Relaxed structures from a DFT study of these cases:
- tetraisopropoxohafnium adsorbed on a full inhibitor layer of bis(dimethylamino)dimethylsilane (bound by SiMe2(NMe2)2 + H* → SiC4H12N* + C2H7N; 2.1 per nm²) on amorphous SiO2 with 4.1 OH per nm²
- the reaction O-H* + Hf(OiPr)4 → O-Hf(OiPr)3* + iPrOH (Hf(OiPr)4 = tetraisopropoxohafnium) at a full inhibitor layer of bis(dimethylamino)dimethylsilane (bound by SiMe2(NMe2)2 + H* → SiC4H12N* + C2H7N; 2.1 per nm²) on amorphous SiO2 with 4.1 OH per nm²
- the reaction O-[C4H12NSi]* + Hf(OiPr)4 → O-Hf(OiPr)3* + [C4H12NSi]OiPr (Hf(OiPr)4 = tetraisopropoxohafnium) at a full inhibitor layer of bis(dimethylamino)dimethylsilane (bound by SiMe2(NMe2)2 + H* → SiC4H12N* + C2H7N; 2.1 per nm²) on amorphous SiO2 with 4.1 OH per nm²
- tetraisopropoxohafnium adsorbed on a full inhibitor layer of bis(dimethylamino)dimethylsilane (bound by SiMe2(NMe2)2 + H* → SiC4H12N* + C2H7N; 2.1 per nm²), less one molecule per cell, on amorphous SiO2 with 4.1 OH per nm²
- the reaction O-H* + Hf(OiPr)4 → O-Hf(OiPr)3* + iPrOH (Hf(OiPr)4 = tetraisopropoxohafnium) at a full inhibitor layer of bis(dimethylamino)dimethylsilane (bound by SiMe2(NMe2)2 + H* → SiC4H12N* + C2H7N; 2.1 per nm²), less one molecule per cell, on amorphous SiO2 with 4.1 OH per nm²
- the reaction O-[C4H12NSi]* + Hf(OiPr)4 → O-Hf(OiPr)3* + [C4H12NSi]OiPr (Hf(OiPr)4 = tetraisopropoxohafnium) at a full inhibitor layer of bis(dimethylamino)dimethylsilane (bound by SiMe2(NMe2)2 + H* → SiC4H12N* + C2H7N; 2.1 per nm²), less one molecule per cell, on amorphous SiO2 with 4.1 OH per nm²

They can include metastable forms and reference structures, such as a clean host or a free molecule. Learned potentials proposed many of the starting structures, and made any amorphous part.

A slab (C20H62HfN2O64Si31), relaxed in r2SCAN+rVV10 with the first 34 atoms held:
180
Lattice="12.0481 0 0 -0.1842 12.0409 0 0 0 30" pbc="T T F"
H 6.495 8.504 6
H 1.397 2.37 6.221
H 5.891 4.253 6.189
H 11.44 11.547 6.236
O 0.269 11.591 6.618
O 0.771 2.226 6.933
O 8.161 3.645 7.092
H 10.633 4.226 7.212
Si 6.606 3.958 7.436
Si 6.571 8.685 7.449
Si 0.771 0.764 7.654
O 7.192 10.182 7.744
H 2.94 4.14 7.884
Si 9.444 3.98 8.027
O 5.941 2.668 8.148
O 7.549 7.546 8.092
O 5.076 8.57 8.086
O 2.237 0.405 8.21
O 6.488 5.182 8.481
O 9.145 0.083 8.704
O 11.695 0.874 8.784
O 9.067 5.368 8.81
O 3.884 10.753 8.875
O 9.703 2.679 8.951
Si 7.654 6.183 8.968
Si 7.948 10.878 9.001
Si 3.326 0.06 9.346
Si 10.2 1.178 9.301
Si 4.285 9.267 9.312
O 8.806 9.659 9.647
O 2.968 8.441 9.835
O 6.863 11.426 10.101
O 5.329 9.28 10.562
O 2.308 11.819 10.685
Si 3.003 4.301 9.331
O 3.023 5.897 9.456
O 4.473 1.162 9.66
Si 5.357 2.519 9.662
O 4.366 3.741 9.989
O 1.786 3.627 10.167
O 7.306 6.468 10.515
Si 2.859 7.022 10.571
O 6.529 2.654 10.785
O 10.341 1.082 10.903
Si 9.18 9.481 11.223
O 1.416 6.802 11.271
O 10.659 10.03 11.48
O 11.724 3.248 11.575
O 4.137 7.032 11.583
Si 1.286 3.321 11.682
Si 7.088 11.496 11.707
O 9.052 3.16 11.763
O 9 7.97 11.753
Si 10.451 2.328 11.947
Si 4.977 8.398 11.918
O 7.933 0.876 12.018
Si 7.607 2.45 11.976
Si 7.669 7.065 11.964
Si 2.001 0.306 12.129
O 8.152 10.361 12.109
O 1.987 1.942 12.216
O 0.302 11.864 12.313
O 6.406 7.942 12.526
O 1.64 4.593 12.663
Si 1.125 6.142 12.724
O 5.844 11.345 12.731
Si 11.435 10.627 12.762
O 3.991 9.256 12.865
O 7.96 5.883 13.01
O 11.631 6.243 13.235
O 0.335 9.393 13.212
O 2.724 11.615 13.26
O 10.743 1.778 13.431
O 7.091 2.799 13.479
H 4.958 5.462 13.6
O 1.89 7.159 13.756
Si 3.359 10.284 13.948
O 10.411 11.205 13.891
Si 1.123 8.507 14.307
H 4.896 3.917 14.438
Si 5.924 11.335 14.387
Si 10.295 0.666 14.524
O 9.377 4.164 14.472
Si 8.569 5.576 14.478
C 4.723 4.989 14.557
H 7.98 10.457 14.56
O 8.69 0.887 14.694
H 3.657 5.144 14.739
Si 7.396 1.86 14.791
Si 11.229 6.585 14.799
O 6.165 0.817 14.923
H 10.249 4.148 14.886
O 9.626 6.763 14.869
O 2.277 9.483 14.869
O 7.096 10.368 14.929
O 4.536 10.735 14.939
H 5.951 8.071 15.143
O -0.037 7.936 15.297
O 7.379 5.457 15.557
O 11.704 5.33 15.685
H 1.904 3.37 15.833
O 11.006 0.84 15.928
Si 5.752 5.737 15.906
C 5.558 7.573 16.031
H 7.52 3.692 16.087
H 4.504 7.846 16.135
O 7.473 2.721 16.159
H 2.907 0.644 16.342
H 0.378 2.654 16.317
H 2.469 6.323 16.361
H 9.797 8.975 16.542
H 4.224 3.412 16.638
C 1.187 3.305 16.658
H 6.094 7.994 16.884
H 2.264 10.325 17.023
Si 0.538 4.992 17.065
H 8.805 1.747 17.154
C 3.193 0.266 17.325
H 10.03 3.999 17.343
C 1.906 6.231 17.293
H 4.053 11.997 17.278
H 6.662 0.357 17.444
N 5.429 4.959 17.396
H 8.282 9.11 17.442
H 1.679 2.821 17.501
C 9.306 8.729 17.484
C 4.712 3.713 17.564
H 1.528 7.222 17.555
H 9.274 7.64 17.573
C 2.119 11.144 17.734
O 0.767 11.527 17.674
Hf 11.262 0.272 17.867
O 9.14 1.279 17.937
H 5.381 2.895 17.866
H 3.101 1.081 18.048
H 2.62 5.917 18.059
H 3.935 3.812 18.335
C 10.189 4.47 18.316
C 7.056 0.142 18.438
N 11.49 5.108 18.372
H 7.375 11.215 18.413
H 9.383 5.203 18.465
H 6.642 6.315 18.452
O 10.116 10.75 18.468
C 6.089 5.387 18.612
C 10.053 9.354 18.649
H 11.08 8.956 18.666
H 7.545 2.196 18.839
C 8.031 1.214 18.878
H 6.805 4.632 18.97
H 6.212 0.089 19.131
H 10.091 3.681 19.073
H 3.477 10.222 19.136
C 2.465 10.634 19.125
O 11.655 1.548 19.28
H 5.363 5.561 19.417
H 1.768 9.851 19.43
C 11.754 5.745 19.641
H 0.695 6.203 19.649
H 1.397 3.431 19.776
H 11.019 6.532 19.851
H 2.417 11.446 19.855
H 2.164 1.855 20.033
C 9.379 9.057 19.98
H 8.374 9.486 19.988
H 9.292 7.98 20.141
H 9.091 0.014 20.308
C 8.58 0.977 20.265
C 1.443 2.567 20.441
H 9.282 1.761 20.548
H 11.71 5.025 20.47
C 0.073 1.913 20.55
H 9.946 9.487 20.808
H 7.757 0.966 20.981
H 11.42 2.657 20.968
H 0.579 11.983 21.078
H 1.797 2.898 21.419
C 0.096 0.707 21.48
H 11.147 0.275 21.572
H 0.446 0.986 22.476

A slab (C17H54HfN2O63Si31), relaxed in r2SCAN+rVV10 with the first 34 atoms held:
168
Lattice="12.0481 0 0 -0.1842 12.0409 0 0 0 30" pbc="T T F"
H 6.495 8.504 6
H 1.397 2.37 6.221
H 5.891 4.253 6.189
H 11.44 11.547 6.236
O 0.269 11.591 6.618
O 0.771 2.226 6.933
O 8.161 3.645 7.092
H 10.633 4.226 7.212
Si 6.606 3.958 7.436
Si 6.571 8.685 7.449
Si 0.771 0.764 7.654
O 7.192 10.182 7.744
H 2.94 4.14 7.884
Si 9.444 3.98 8.027
O 5.941 2.668 8.148
O 7.549 7.546 8.092
O 5.076 8.57 8.086
O 2.237 0.405 8.21
O 6.488 5.182 8.481
O 9.145 0.083 8.704
O 11.695 0.874 8.784
O 9.067 5.368 8.81
O 3.884 10.753 8.875
O 9.703 2.679 8.951
Si 7.654 6.183 8.968
Si 7.948 10.878 9.001
Si 3.326 0.06 9.346
Si 10.2 1.178 9.301
Si 4.285 9.267 9.312
O 8.806 9.659 9.647
O 2.968 8.441 9.835
O 6.863 11.426 10.101
O 5.329 9.28 10.562
O 2.308 11.819 10.685
Si 3.014 4.298 9.332
O 3.033 5.895 9.459
O 4.472 1.161 9.658
Si 5.364 2.512 9.666
O 4.378 3.74 9.991
O 1.798 3.622 10.166
O 7.307 6.461 10.518
Si 2.862 7.022 10.57
O 6.534 2.622 10.793
O 10.345 1.087 10.903
Si 9.179 9.473 11.219
O 1.417 6.8 11.269
O 10.664 10.009 11.473
O 11.723 3.263 11.559
O 4.136 7.035 11.587
Si 1.287 3.321 11.677
Si 7.091 11.499 11.705
O 9.044 3.163 11.764
O 9 7.963 11.751
Si 10.45 2.343 11.933
Si 4.975 8.402 11.92
O 7.958 0.863 12.046
Si 7.607 2.437 11.998
Si 7.666 7.063 11.966
Si 1.994 0.299 12.129
O 8.146 10.349 12.105
O 1.968 1.935 12.216
O 0.298 11.845 12.322
O 6.406 7.946 12.524
O 1.651 4.589 12.661
Si 1.14 6.14 12.725
O 5.835 11.355 12.712
Si 11.415 10.618 12.764
O 3.992 9.259 12.871
O 7.966 5.9 13.029
O 11.649 6.228 13.248
O 0.29 9.391 13.276
O 2.717 11.611 13.261
O 10.746 1.8 13.419
O 7.087 2.789 13.491
H 4.917 5.437 13.669
O 1.902 7.169 13.746
O 10.343 11.215 13.841
Si 3.359 10.288 13.955
Si 1.13 8.499 14.332
H 7.941 10.351 14.359
Si 5.934 11.342 14.369
Si 10.293 0.677 14.496
O 9.286 4.165 14.544
Si 8.544 5.614 14.514
H 4.878 3.938 14.591
C 4.696 5.013 14.653
O 8.736 0.989 14.8
Si 7.388 1.9 14.849
H 3.631 5.174 14.838
Si 11.259 6.548 14.817
O 6.198 0.803 14.929
H 10.166 4.131 14.939
O 9.66 6.75 14.897
O 2.282 9.484 14.883
O 7.122 10.37 14.865
O 4.542 10.753 14.931
H 5.83 8.143 15.053
O 0.004 7.886 15.339
O 7.352 5.603 15.589
O 11.72 5.276 15.685
O 11.163 0.765 15.831
H 2.038 3.451 15.814
Si 5.727 5.848 15.948
C 5.462 7.681 15.971
H 0.564 2.539 16.074
H 7.5 3.72 16.134
H 4.396 7.906 16.063
O 7.268 2.784 16.185
H 9.38 9.093 16.176
C 1.272 3.217 16.559
H 4.111 0.82 16.785
H 4.312 3.514 16.83
H 5.978 8.181 16.793
H 2.429 6.172 16.951
H 3.248 10.486 17.026
H 10.311 3.034 17.081
Si 0.42 4.772 17.093
C 9.06 9.048 17.217
O 1.614 11.68 17.218
H 1.754 2.691 17.385
H 8.552 8.092 17.367
H 8.35 9.858 17.396
H 9.257 4.389 17.541
N 5.416 5.174 17.489
Hf 11.797 12.023 17.469
C 4.763 3.906 17.74
C 1.616 6.069 17.675
C 2.862 11.236 17.722
C 4.009 0.367 17.771
H 1.148 7.049 17.792
O 10.951 10.363 17.84
C 10.076 3.737 17.883
H 10.944 8.337 17.954
H 5 0.041 18.095
H 5.469 3.151 18.107
C 10.256 9.174 18.141
N 11.246 4.51 18.267
H 3.646 1.125 18.472
H 3.967 4.023 18.49
H 6.563 6.65 18.452
H 2.073 5.791 18.628
H 9.698 3.147 18.725
C 6.071 5.7 18.669
O 11.753 1.152 18.965
H 1.948 9.762 19.008
H 6.835 5.007 19.051
H 10.13 6.105 19.109
C 2.662 10.586 19.081
C 10.958 5.422 19.354
H 5.349 5.874 19.478
H 3.605 10.192 19.465
H 11.832 6.025 19.602
C 9.859 9.182 19.607
H 1.213 3.171 19.762
H 9.196 10.027 19.805
H 2.278 11.318 19.798
H 9.333 8.262 19.87
H 10.739 9.275 20.246
C 11.796 1.679 20.269
H 10.991 2.422 20.349
H 10.666 4.867 20.255
H 1.9 1.668 20.413
C 1.076 2.38 20.5
H 10.597 0.074 21.07
H 0.111 11.865 21.219
C 11.546 0.57 21.277
H 1.108 2.825 21.497
H 11.518 0.967 22.294

A slab (C8H34N2O60Si31), relaxed in r2SCAN+rVV10 with the first 34 atoms held:
135
Lattice="12.0481 0 0 -0.1842 12.0409 0 0 0 27.5" pbc="T T F"
H 6.495 8.504 6
H 1.397 2.37 6.221
H 5.891 4.253 6.189
H 11.44 11.547 6.235
O 0.269 11.591 6.618
O 0.771 2.226 6.933
O 8.161 3.645 7.092
H 10.633 4.226 7.212
Si 6.606 3.958 7.436
Si 6.571 8.685 7.449
Si 0.771 0.764 7.654
O 7.192 10.182 7.743
H 2.94 4.14 7.884
Si 9.444 3.98 8.027
O 5.941 2.668 8.148
O 7.549 7.546 8.092
O 5.076 8.57 8.086
O 2.237 0.405 8.21
O 6.488 5.182 8.481
O 9.145 0.083 8.704
O 11.695 0.874 8.784
O 9.067 5.368 8.81
O 3.884 10.753 8.875
O 9.703 2.679 8.951
Si 7.654 6.183 8.968
Si 7.948 10.878 9
Si 3.326 0.06 9.347
Si 10.2 1.178 9.301
Si 4.285 9.267 9.312
O 8.806 9.659 9.647
O 2.968 8.441 9.835
O 6.863 11.426 10.101
O 5.329 9.28 10.562
O 2.308 11.819 10.685
Si 3.012 4.29 9.33
O 3.001 5.885 9.469
O 4.474 1.164 9.662
Si 5.367 2.515 9.668
O 4.383 3.745 9.991
O 1.802 3.573 10.142
O 7.304 6.467 10.515
Si 2.849 7.022 10.574
O 6.542 2.636 10.799
O 10.335 1.08 10.901
Si 9.195 9.486 11.22
O 1.407 6.798 11.285
O 10.671 10.024 11.51
O 11.736 3.248 11.561
O 4.138 7.029 11.575
Si 1.308 3.298 11.663
O 9.011 7.972 11.725
Si 7.087 11.48 11.709
Si 10.474 2.316 11.938
O 9.053 3.153 11.862
Si 4.969 8.4 11.917
O 7.944 0.854 12.036
Si 7.586 2.418 12.024
Si 7.667 7.093 11.952
Si 2.006 0.275 12.142
O 8.159 10.353 12.107
O 1.968 1.911 12.219
O 0.323 11.799 12.365
O 6.403 7.96 12.52
O 1.719 4.57 12.617
Si 1.181 6.11 12.742
O 5.842 11.315 12.724
Si 11.422 10.589 12.827
O 3.977 9.241 12.869
O 7.99 5.956 13.027
O 0.244 9.325 13.34
O 2.748 11.601 13.267
O 10.754 1.786 13.42
O 11.725 6.098 13.352
O 7.071 2.767 13.519
H 9.231 3.869 13.65
H 4.995 5.742 13.739
O 1.953 7.159 13.733
O 10.378 11.218 13.915
Si 3.361 10.265 13.966
Si 1.146 8.451 14.365
Si 5.936 11.301 14.384
Si 10.296 0.686 14.529
H 4.898 4.138 14.458
O 9.268 4.271 14.528
Si 8.564 5.732 14.528
H 7.977 10.366 14.491
C 4.758 5.202 14.659
O 8.723 0.968 14.77
O 6.174 0.773 14.914
Si 7.371 1.867 14.888
H 0.937 2.668 14.872
H 3.702 5.388 14.863
Si 11.309 6.45 14.913
O 9.735 6.797 14.92
O 2.277 9.475 14.89
O 7.11 10.325 14.905
O 4.55 10.7 14.948
H 2.319 3.729 15.148
O 0.108 7.769 15.408
C 1.555 3.132 15.645
O 7.399 5.923 15.602
H 5.361 8.226 15.831
O 11.165 0.821 15.862
O 11.66 5.224 15.876
Si 5.823 5.823 16.041
H 2.054 2.322 16.182
O 7.399 2.709 16.229
H 11.161 1.692 16.358
H 6.778 3.446 16.523
C 5.299 7.493 16.64
H 4.029 3.721 16.832
Si 0.462 4.139 16.752
H 4.269 7.489 17.006
H 9.616 4.122 17.056
N 5.88 4.603 17.299
H 5.946 7.853 17.443
N 11.361 3.028 17.471
H 2.104 5.774 17.622
C 4.681 3.873 17.691
C 10.051 3.546 17.869
H 9.374 2.713 18.071
H 4.956 2.888 18.085
C 1.36 5.107 18.064
H 7.616 5.443 18.143
H 0.859 1.801 18.227
C 11.93 2.185 18.528
H 4.118 4.405 18.467
C 6.733 4.884 18.454
H 0.647 5.729 18.612
H 11.28 1.324 18.703
H 10.112 4.171 18.773
H 1.869 4.465 18.784
H 7.067 3.944 18.905
H 6.201 5.463 19.219
H -0.004 2.729 19.475

A slab (C20H62HfN2O64Si31), relaxed in r2SCAN+rVV10 with the first 34 atoms held:
180
Lattice="12.0481 0 0 -0.1842 12.0409 0 0 0 30" pbc="T T F"
H 6.495 8.504 6
H 1.397 2.37 6.221
H 5.891 4.253 6.189
H 11.44 11.547 6.236
O 0.269 11.591 6.618
O 0.771 2.226 6.933
O 8.161 3.645 7.092
H 10.633 4.226 7.212
Si 6.606 3.958 7.436
Si 6.571 8.685 7.449
Si 0.771 0.764 7.654
O 7.192 10.182 7.744
H 2.94 4.14 7.884
Si 9.444 3.98 8.027
O 5.941 2.668 8.148
O 7.549 7.546 8.092
O 5.076 8.57 8.086
O 2.237 0.405 8.21
O 6.488 5.182 8.481
O 9.145 0.083 8.704
O 11.695 0.874 8.784
O 9.067 5.368 8.81
O 3.884 10.753 8.875
O 9.703 2.679 8.951
Si 7.654 6.183 8.968
Si 7.948 10.878 9.001
Si 3.326 0.06 9.346
Si 10.2 1.178 9.301
Si 4.285 9.267 9.312
O 8.806 9.659 9.647
O 2.968 8.441 9.835
O 6.863 11.426 10.101
O 5.329 9.28 10.562
O 2.308 11.819 10.685
Si 3.009 4.299 9.34
O 2.969 5.891 9.509
O 4.473 1.168 9.665
Si 5.37 2.518 9.673
O 4.389 3.754 9.988
O 1.806 3.585 10.166
O 7.286 6.488 10.502
Si 2.827 7.036 10.611
O 6.548 2.63 10.811
O 10.346 1.074 10.9
Si 9.21 9.482 11.209
O 1.406 6.816 11.372
O 10.693 10.024 11.445
O 11.758 3.235 11.6
O 4.13 7.048 11.595
Si 1.328 3.317 11.694
O 9.018 7.97 11.722
Si 7.103 11.476 11.705
O 9.082 3.144 11.851
Si 7.667 7.097 11.938
Si 4.972 8.413 11.925
O 7.964 0.844 12.041
Si 10.496 2.296 11.952
Si 7.617 2.412 12.02
Si 2.022 0.307 12.136
O 8.178 10.348 12.106
O 2.02 1.939 12.233
O 0.318 11.874 12.326
O 6.41 7.968 12.524
O 1.726 4.583 12.659
Si 11.465 10.61 12.739
O 5.859 11.301 12.719
Si 1.184 6.118 12.838
O 3.986 9.266 12.876
O 7.986 5.917 12.966
O 0.393 9.391 13.16
O 2.76 11.638 13.264
O 10.747 1.757 13.437
H 5.046 5.527 13.353
O 7.144 2.748 13.53
O 11.757 6.062 13.517
H 9.329 3.89 13.67
O 1.952 7.189 13.815
O 10.392 11.171 13.835
Si 3.373 10.304 13.964
H 5.127 3.923 14.074
C 4.846 4.959 14.264
Si 1.154 8.542 14.315
H 3.767 4.999 14.427
H 7.936 10.224 14.35
Si 5.961 11.285 14.376
Si 10.333 0.613 14.52
O 9.35 4.333 14.528
Si 8.562 5.751 14.475
O 8.781 0.946 14.847
O 9.655 6.901 14.828
O 6.225 0.752 14.907
Si 7.421 1.844 14.898
O 2.274 9.548 14.893
O 7.138 10.303 14.885
Si 11.247 6.615 15
O 4.565 10.722 14.95
H 0.148 3.468 15.263
O -0.023 8.042 15.294
H 1.552 2.399 15.366
O 7.345 5.88 15.506
H 5.277 8.104 15.482
H 1.728 4.143 15.642
Si 5.725 5.696 15.714
O 11.261 0.615 15.818
C 1.076 3.283 15.802
O 7.384 2.711 16.221
H 3.905 7.258 16.212
C 4.997 7.323 16.194
H 4.141 3.294 16.27
O 11.585 5.698 16.263
H 9.63 8.905 16.308
H 6.706 3.432 16.455
H 11.203 1.296 16.551
H 10.244 3.723 16.594
N 5.671 4.523 17.02
C 4.462 3.737 17.214
H 5.333 7.654 17.178
H 7.909 7.468 17.334
H 3.331 9.124 17.335
C 9.546 8.854 17.4
H 7.419 9.164 17.35
H 9.196 2.62 17.473
Si 0.804 2.975 17.612
C 10.094 3.231 17.551
H 3.631 4.327 17.62
H 9.212 10.961 17.579
H 1.531 0.684 17.67
H 0.942 9.606 17.667
H 10.912 10.508 17.692
H 2.94 1.716 17.785
C 8.131 8.446 17.76
N 11.239 2.379 17.882
H 4.679 2.921 17.911
O 10.455 7.867 17.851
C 9.902 10.212 17.974
H 7.197 5.475 18.106
Hf 11.776 6.523 18.111
C 1.924 1.584 18.155
H 9.923 3.995 18.323
C 6.278 4.917 18.29
O 1.27 7.689 18.308
C 2.967 9.398 18.323
O 1.104 4.423 18.477
C 1.49 9.084 18.466
H 3.14 10.468 18.459
H 10.039 0.924 18.786
H 8.013 8.403 18.846
H 6.536 4.023 18.868
H 5.607 5.539 18.897
C 10.919 1.528 19.027
H 3.543 8.855 19.077
H 9.82 10.204 19.064
H 1.976 1.392 19.227
H 11.738 0.847 19.255
H 3.015 6.075 19.273
H 2.701 3.591 19.484
C 1.888 4.282 19.723
H 8.96 6.288 19.682
O 10.959 5.832 19.769
C 0.953 9.54 19.813
H 10.686 2.116 19.923
H -0.105 9.296 19.908
H 1.069 10.621 19.928
C 2.496 5.609 20.11
C 9.737 6.086 20.436
H 1.737 6.307 20.467
H 0.673 2.708 20.596
H 9.241 3.986 20.585
H 1.5 9.047 20.622
H 10.119 8.187 20.715
C 1.043 3.704 20.838
H 3.209 5.438 20.919
H 0.194 4.357 21.03
C 9.323 4.859 21.234
C 9.87 7.314 21.32
H 1.65 3.623 21.743
H 8.356 5.022 21.716
H 8.939 7.518 21.854
H 10.061 4.642 22.011
H 10.666 7.16 22.053

A slab (C13H43HfNO63Si30), relaxed in r2SCAN+rVV10 with the first 34 atoms held:
151
Lattice="12.0481 0 0 -0.1842 12.0409 0 0 0 30" pbc="T T F"
H 6.495 8.504 6
H 1.397 2.37 6.221
H 5.891 4.253 6.189
H 11.44 11.547 6.235
O 0.269 11.591 6.618
O 0.771 2.226 6.933
O 8.161 3.645 7.092
H 10.633 4.226 7.212
Si 6.606 3.958 7.436
Si 6.571 8.685 7.449
Si 0.771 0.764 7.654
O 7.192 10.182 7.744
H 2.94 4.14 7.884
Si 9.444 3.98 8.027
O 5.941 2.668 8.148
O 7.549 7.546 8.092
O 5.076 8.57 8.086
O 2.237 0.405 8.21
O 6.488 5.182 8.481
O 9.145 0.083 8.704
O 11.695 0.874 8.784
O 9.067 5.368 8.81
O 3.884 10.753 8.875
O 9.703 2.679 8.951
Si 7.654 6.183 8.968
Si 7.948 10.878 9.001
Si 3.326 0.06 9.346
Si 10.2 1.178 9.301
Si 4.285 9.267 9.312
O 8.806 9.659 9.647
O 2.968 8.441 9.835
O 6.863 11.426 10.101
O 5.329 9.28 10.562
O 2.308 11.819 10.685
Si 3.015 4.299 9.337
O 2.993 5.892 9.493
O 4.474 1.165 9.663
Si 5.371 2.515 9.673
O 4.39 3.75 9.99
O 1.808 3.593 10.161
O 7.29 6.48 10.506
Si 2.839 7.031 10.599
O 6.546 2.624 10.812
O 10.339 1.077 10.899
Si 9.197 9.476 11.213
O 1.412 6.802 11.341
O 10.68 10.019 11.457
O 11.75 3.243 11.575
O 4.132 7.046 11.593
Si 1.32 3.314 11.684
O 9.009 7.965 11.729
Si 7.098 11.481 11.707
Si 10.487 2.31 11.936
O 9.071 3.152 11.851
Si 7.659 7.088 11.948
Si 4.971 8.413 11.925
O 7.965 0.848 12.048
Si 7.608 2.416 12.028
Si 2.014 0.301 12.134
O 8.168 10.348 12.108
O 2.001 1.933 12.225
O 0.312 11.86 12.319
O 6.408 7.971 12.525
O 1.714 4.574 12.657
Si 11.455 10.606 12.747
O 5.855 11.318 12.724
Si 1.179 6.114 12.805
O 3.987 9.264 12.879
O 7.956 5.917 12.993
O 0.361 9.381 13.192
O 2.744 11.625 13.263
O 10.749 1.769 13.42
O 11.73 6.081 13.438
O 7.125 2.755 13.535
H 4.969 5.681 13.521
H 9.342 3.901 13.691
O 1.94 7.179 13.789
O 10.394 11.185 13.848
Si 3.366 10.298 13.967
H 5.059 4.053 14.186
Si 1.146 8.52 14.321
H 7.912 10.206 14.348
C 4.791 5.086 14.417
Si 5.952 11.3 14.383
Si 10.317 0.634 14.494
Si 8.541 5.746 14.501
O 9.325 4.326 14.557
H 3.717 5.128 14.616
O 8.78 0.973 14.847
O 9.647 6.905 14.813
O 6.228 0.762 14.927
Si 7.414 1.867 14.912
Si 11.235 6.584 14.934
O 2.274 9.523 14.891
O 7.124 10.31 14.89
O 4.553 10.736 14.95
O -0.012 7.98 15.309
O 7.356 5.879 15.564
H 5.507 8.183 15.62
O 11.26 0.665 15.803
Si 5.741 5.756 15.855
O 11.56 5.583 16.142
O 7.407 2.736 16.237
C 5.161 7.445 16.35
H 4.071 7.503 16.389
H 11.081 1.343 16.461
H 6.715 3.427 16.489
H 3.949 3.56 16.466
H 10.194 9.276 16.598
N 5.679 4.559 17.134
H 8.168 7.917 17.051
H 9.802 2.647 17.35
H 5.554 7.751 17.323
H 8.895 10.27 17.268
H 0.387 2.839 17.404
C 4.439 3.832 17.4
H 2.271 8.697 17.467
C 9.589 9.456 17.487
H 4.666 2.908 17.941
C 8.823 8.206 17.882
H 3.735 4.415 18.008
H 7.338 5.382 18.137
Hf 11.259 6 18.059
O 9.719 7.127 18.096
H 0.879 9.471 18.233
H 10.25 9.767 18.302
H 9.957 1.207 18.4
C 9.882 2.297 18.384
C 6.399 4.876 18.368
C 1.843 8.997 18.425
H 0.498 1.455 18.51
C 0.349 2.536 18.456
H 3.408 6.739 18.617
O 0.748 6.892 18.765
H 8.948 2.578 18.87
H 6.639 3.951 18.903
H 2.51 9.734 18.878
H 1.177 3.022 18.976
O 10.93 4.35 18.997
H 5.806 5.513 19.038
H 7.26 9.219 18.965
C 11.068 2.949 19.073
C 7.987 8.422 19.131
C 1.676 7.79 19.332
H 7.45 7.513 19.404
C 2.991 7.068 19.571
H 8.629 8.708 19.968
H 11.067 2.671 20.135
H 3.716 7.729 20.051
H 2.84 6.194 20.206
H 1.27 8.119 20.298

A molecule (C7H19NOSi), relaxed in r2SCAN+rVV10:
29
C7H19NOSi
Si 0.073 -0.492 -0.908
C -0.251 -0.218 -2.718
H -0.587 -1.138 -3.202
H -1.024 0.539 -2.868
H 0.649 0.128 -3.231
C 1.334 -1.839 -0.638
H 1.573 -1.98 0.418
H 2.259 -1.57 -1.153
H 1.006 -2.801 -1.037
C -1.637 -2.147 0.624
N -1.343 -0.887 -0.018
C -2.473 0.018 -0.028
H -0.759 -2.792 0.635
H -1.952 -1.993 1.665
H -2.448 -2.687 0.116
H -2.203 0.962 -0.504
H -2.807 0.245 0.994
H -3.333 -0.403 -0.569
C 2.484 1.322 1.094
C 0.974 1.238 0.959
C 0.287 2.524 1.378
O 0.641 0.974 -0.406
H 2.868 2.127 0.464
H 2.953 0.389 0.781
H 2.771 1.522 2.128
H 0.598 0.417 1.588
H 0.621 3.344 0.74
H 0.521 2.77 2.415
H -0.795 2.429 1.279
